Relaxed structures: P4/nmm WO3(001) on I222 Ag2BaSnSe4(001)

2 cells of WO3(001) on 1 of Ag2BaSnSe4(001), with [1-10] along [100]; the film is strained by −0.3% and −4.8% in the plane and +1.5% along its normal. The learned potential PET-MAD placed the film on the substrate, for up to three pairs of terminations. DFT then relaxed up to 6 Å on each side of the interface, with the rest of the substrate held and the rest of the film rigid, and the same atoms of each slab alone.

The interface (12 Ag, 6 Ba, 72 O, 24 Se, 6 Sn and 24 W atoms), relaxed in r2SCAN+rVV10:
144
Lattice="7.139 0 0 0 7.4785 0 0 0 61.44" pbc="T T F"
Se 5.136 1.505 6.585
Se 1.985 5.999 6.582
Ag 7.13 0.016 6.735
Sn 3.562 0.009 7.908
Ba 7.136 3.743 8.196
Se 2.142 1.494 9.463
Se 4.992 6.001 9.452
Ag 0.001 0.003 9.659
Ag 3.571 3.747 10.698
Se 5.676 2.244 10.792
Se 1.458 5.241 10.791
Ba 3.57 0 12.225
Sn 0 3.739 12.225
Se 1.465 2.261 13.678
Ag 3.57 3.739 13.717
Se 5.674 5.218 13.678
Ag 0 0 14.908
Se 5.034 1.479 14.947
Se 2.105 6 14.947
Sn 3.57 0 16.4
Ba 0 3.739 16.4
Ag 0 0 17.891
Se 2.105 1.479 17.852
Se 5.034 6 17.852
Se 5.674 2.261 19.122
Ag 3.57 3.739 19.082
Se 1.465 5.218 19.122
Ba 3.57 0 20.574
Sn 0 3.739 20.574
Se 1.465 2.261 22.027
Se 5.674 5.218 22.027
Ag 3.57 3.739 22.066
Ag 0 0 23.257
Se 5.034 1.479 23.296
Se 2.105 6 23.296
Sn 3.57 0 24.749
Ba 0 3.739 24.749
Se 2.113 1.48 26.186
Se 5.025 6 26.188
Ag 7.138 0.002 26.29
Ag 3.568 3.74 27.104
Se 5.707 2.283 27.477
Se 1.429 5.198 27.473
Ba 3.565 0.002 28.909
Sn 7.136 3.744 29.006
Ag 3.567 3.741 29.964
Se 1.593 2.165 30.232
Se 5.539 5.318 30.236
O 5.202 1.65 30.833
O 1.874 5.838 30.825
W 5.287 1.612 32.565
W 1.817 5.867 32.557
O 2.154 0.129 32.839
O 7.13 1.468 32.823
O 3.571 5.202 32.822
O 4.951 7.349 32.84
O 3.537 2.279 32.862
O 5.721 3.624 32.93
O 1.383 3.856 32.915
O 7.115 6.011 32.854
W 1.713 2.121 33.191
W 5.389 5.36 33.195
O 5.335 1.798 34.811
O 1.809 5.66 34.8
O 1.717 1.959 34.925
O 5.344 5.527 34.928
W 5.375 1.953 36.546
W 1.808 5.701 36.54
O 5.666 3.703 36.821
O 2.096 7.443 36.821
O 7.125 1.403 36.858
O 3.555 2.098 36.854
O 1.448 3.704 36.888
O 3.556 5.142 36.858
O 7.125 5.838 36.854
O 5.017 7.444 36.888
W 1.738 1.962 37.164
W 5.308 5.701 37.164
O 5.353 1.865 38.781
O 1.783 5.605 38.781
O 1.76 1.87 38.91
O 5.329 5.61 38.91
W 5.373 1.961 40.526
W 1.804 5.7 40.526
O 7.125 1.403 40.837
O 3.555 2.098 40.832
O 5.666 3.703 40.799
O 3.556 5.142 40.837
O 7.125 5.838 40.832
O 2.096 7.443 40.799
O 1.448 3.704 40.867
O 5.017 7.444 40.867
W 1.738 1.962 41.143
W 5.308 5.701 41.143
O 5.353 1.865 42.759
O 1.783 5.605 42.759
O 1.76 1.87 42.889
O 5.329 5.61 42.889
W 5.373 1.961 44.504
W 1.804 5.7 44.504
O 7.125 1.403 44.815
O 3.555 2.098 44.81
O 1.448 3.704 44.845
O 5.666 3.703 44.777
O 3.556 5.142 44.815
O 7.125 5.838 44.81
O 2.096 7.443 44.777
O 5.017 7.444 44.845
W 1.738 1.962 45.121
W 5.308 5.701 45.121
O 5.353 1.865 46.737
O 1.783 5.605 46.737
O 1.76 1.87 46.867
O 5.329 5.61 46.867
W 5.373 1.961 48.482
W 1.804 5.7 48.482
O 7.125 1.403 48.793
O 3.555 2.098 48.789
O 1.448 3.704 48.823
O 5.666 3.703 48.756
O 3.556 5.142 48.793
O 7.125 5.838 48.789
O 2.096 7.443 48.756
O 5.017 7.444 48.823
W 1.738 1.962 49.099
W 5.308 5.701 49.099
O 5.356 1.855 50.703
O 1.787 5.595 50.703
O 1.753 1.865 50.843
O 5.322 5.604 50.843
W 5.372 1.924 52.422
W 1.803 5.663 52.422
O 5.654 3.667 52.812
O 2.085 7.406 52.812
O 7.081 1.439 52.94
O 3.611 2.096 52.942
O 1.469 3.726 52.899
O 3.511 5.178 52.94
O 0.041 5.835 52.942
O 5.038 7.465 52.899
W 1.753 1.942 53.209
W 5.323 5.681 53.209
O 1.756 1.859 54.894
O 5.326 5.598 54.894

The strained slab of P4/nmm WO3(001) alone (72 O and 24 W atoms), relaxed in r2SCAN+rVV10:
96
Lattice="7.139 0 0 0 7.4785 0 0 0 38.4" pbc="T T F"
O 5.291 1.784 7.183
O 1.74 5.745 7.179
W 5.315 1.698 8.868
W 1.786 5.814 8.864
O 0.043 1.549 9.11
O 3.588 5.284 9.117
O 2.088 0.115 9.184
O 3.522 2.229 9.193
O 7.065 5.964 9.183
O 5.018 7.395 9.18
O 5.66 3.715 9.27
O 1.444 3.796 9.255
W 1.744 2.058 9.649
W 5.35 5.454 9.653
O 5.357 1.844 11.226
O 1.793 5.648 11.22
O 1.722 1.959 11.372
O 5.303 5.553 11.376
W 5.371 1.967 12.964
W 1.802 5.71 12.961
O 7.12 1.414 13.295
O 3.55 2.11 13.29
O 1.442 3.716 13.325
O 5.66 3.715 13.257
O 3.551 5.154 13.295
O 7.119 5.849 13.29
O 2.091 7.454 13.257
O 5.012 7.455 13.325
W 1.733 1.974 13.601
W 5.302 5.713 13.601
O 5.347 1.877 15.217
O 1.778 5.617 15.217
O 1.754 1.882 15.347
O 5.324 5.621 15.347
W 5.368 1.973 16.962
W 1.798 5.712 16.962
O 5.66 3.715 17.236
O 2.091 7.454 17.236
O 7.12 1.414 17.273
O 3.55 2.11 17.269
O 1.442 3.716 17.303
O 3.551 5.154 17.273
O 7.119 5.849 17.269
O 5.012 7.455 17.303
W 1.733 1.974 17.579
W 5.302 5.713 17.579
O 5.347 1.877 19.195
O 1.778 5.617 19.195
O 1.754 1.882 19.325
O 5.324 5.621 19.325
W 5.368 1.973 20.94
W 1.798 5.712 20.94
O 3.55 2.11 21.247
O 5.66 3.715 21.214
O 7.119 5.849 21.247
O 2.091 7.454 21.214
O 7.12 1.414 21.252
O 1.442 3.716 21.282
O 3.551 5.154 21.252
O 5.012 7.455 21.282
W 1.733 1.974 21.558
W 5.302 5.713 21.558
O 5.347 1.877 23.174
O 1.778 5.617 23.174
O 1.754 1.882 23.304
O 5.324 5.621 23.304
W 5.368 1.973 24.919
W 1.798 5.712 24.919
O 7.12 1.414 25.23
O 3.55 2.11 25.225
O 5.66 3.715 25.192
O 3.551 5.154 25.23
O 7.119 5.849 25.225
O 2.091 7.454 25.192
O 1.442 3.716 25.26
O 5.012 7.455 25.26
W 1.733 1.974 25.536
W 5.302 5.713 25.536
O 5.351 1.867 27.14
O 1.782 5.606 27.14
O 1.748 1.877 27.279
O 5.317 5.616 27.279
W 5.367 1.936 28.858
W 1.797 5.675 28.858
O 5.649 3.678 29.249
O 2.079 7.418 29.249
O 1.464 3.738 29.335
O 5.033 7.477 29.335
O 7.075 1.45 29.377
O 3.605 2.108 29.378
O 3.506 5.19 29.377
O 0.036 5.847 29.378
W 1.748 1.953 29.646
W 5.317 5.693 29.646
O 1.751 1.871 31.331
O 5.32 5.61 31.331
